Relaxed structures: InAs/In0.3125Al0.6875As0.875Sb0.125 on InAs0.25P0.75(001)

Each layer is strained to the substrate's lattice, and an alloy is one quasirandom cell.

Bulk In0.3125Al0.6875As0.875Sb0.125, strained in its (001) plane (11 Al, 14 As, 5 In and 2 Sb atoms), relaxed in r2SCAN+rVV10:
32
Lattice="8.3934 0 0 0 8.3934 0 0 0 11.5259" pbc="T T T"
Al 4.216 0.032 0.631
In 8.369 0.013 0.646
Al 4.2 4.166 0.646
Al 8.391 4.177 0.665
As 2.102 4.168 1.93
As 2.209 0.022 2.04
As 6.293 4.082 2.027
As 6.18 0.118 2.134
In 2.18 6.244 3.485
In 6.218 6.265 3.515
In 2.102 2.147 3.582
Al 6.286 2.135 3.595
As 4.283 2.223 5.046
As 8.312 2.128 5.097
As 4.182 6.166 5.131
Sb 0.021 6.292 5.18
In 4.127 0.017 6.484
Al 0.094 0.133 6.557
Al 8.384 4.09 6.631
Al 4.202 4.172 6.554
As 2.124 4.166 7.958
As 6.264 4.176 7.969
As 2.028 0.026 8.075
Sb 6.37 0.008 8.084
Al 2.114 2.134 9.393
Al 6.287 6.156 9.45
Al 2.097 6.255 9.376
Al 6.272 2.226 9.467
As 0.012 2.221 10.722
As 0.002 6.168 10.749
As 4.179 2.116 10.787
As 4.192 6.277 10.81

A superlattice of the two layers (15 Al, 45 As, 33 In and 3 Sb atoms), relaxed in r2SCAN:
96
Lattice="8.3934 0 0 0 8.3934 0 0 0 36.0585" pbc="T T T"
In 4.22 0.031 0.774
In 8.368 4.082 0.845
In 4.216 4.164 0.809
In 8.365 0.123 0.857
As 2.118 0.047 2.35
As 6.27 0.027 2.404
As 2.106 4.154 2.361
As 6.282 4.173 2.409
In 2.093 6.3 3.878
In 6.298 6.298 3.933
In 2.121 2.097 3.968
In 6.272 2.098 3.986
As 0.005 2.098 5.503
As 4.192 2.1 5.549
As 0.014 6.296 5.476
As 4.182 6.295 5.474
In 0.004 4.203 7.052
In 4.193 4.217 7.071
In 0.004 8.388 7.051
In 4.193 8.374 7.069
As 2.093 4.201 8.624
As 6.302 4.202 8.619
As 2.092 8.389 8.619
As 6.302 8.388 8.615
In 2.094 2.096 10.176
In 6.302 2.096 10.178
In 2.092 6.298 10.18
In 6.304 6.298 10.181
As 4.195 2.087 11.73
As 0.004 6.296 11.746
As 4.196 6.305 11.724
As 0.005 2.096 11.752
In 0.009 4.203 13.308
In 4.192 4.201 13.264
In 0.011 8.386 13.313
In 4.192 8.388 13.303
As 6.277 4.206 14.827
As 2.123 4.216 14.854
As 2.106 8.373 14.886
As 6.294 8.383 14.855
In 2.122 2.111 16.397
In 6.281 2.109 16.375
In 6.269 6.283 16.411
In 2.133 6.28 16.47
As 8.388 2.184 17.909
As 4.213 2.09 17.979
As 8.369 6.205 17.966
As 4.233 6.304 18.075
Al 4.235 4.153 19.338
Al 8.363 4.17 19.33
Al 4.226 0.046 19.373
In 8.37 0.02 19.394
As 2.1 4.159 20.578
As 6.303 4.073 20.738
As 2.216 0.028 20.764
As 6.183 0.127 20.872
In 2.178 6.222 22.161
In 6.22 6.26 22.219
Al 6.289 2.141 22.312
In 2.101 2.166 22.275
As 4.278 2.23 23.743
As 8.318 2.134 23.795
As 4.174 6.161 23.817
Sb 0.028 6.289 23.868
In 4.125 0.015 25.167
Al 0.097 0.134 25.239
Al 4.2 4.176 25.243
Al 8.385 4.093 25.318
As 2.121 4.167 26.635
As 6.266 4.178 26.645
As 2.024 0.026 26.755
Sb 6.373 0.007 26.765
Al 2.091 6.251 28.045
Al 2.108 2.138 28.061
Al 6.273 2.232 28.14
Al 6.288 6.15 28.125
As 4.172 2.123 29.442
As 0.014 2.235 29.395
As 0.004 6.156 29.421
As 4.183 6.27 29.463
Al 4.209 0.03 30.785
In 8.366 0.012 30.814
Al 4.182 4.168 30.831
Al 0.006 4.179 30.883
As 2.21 0.023 32.188
As 6.268 4.083 32.202
As 2.116 4.172 32.168
As 6.169 0.113 32.272
Al 6.261 2.116 33.737
In 2.209 6.288 33.686
In 6.192 6.277 33.669
In 2.114 2.103 33.779
As 4.304 2.115 35.234
As 8.274 2.096 35.186
Sb 0 6.304 35.302
As 4.205 6.28 35.343
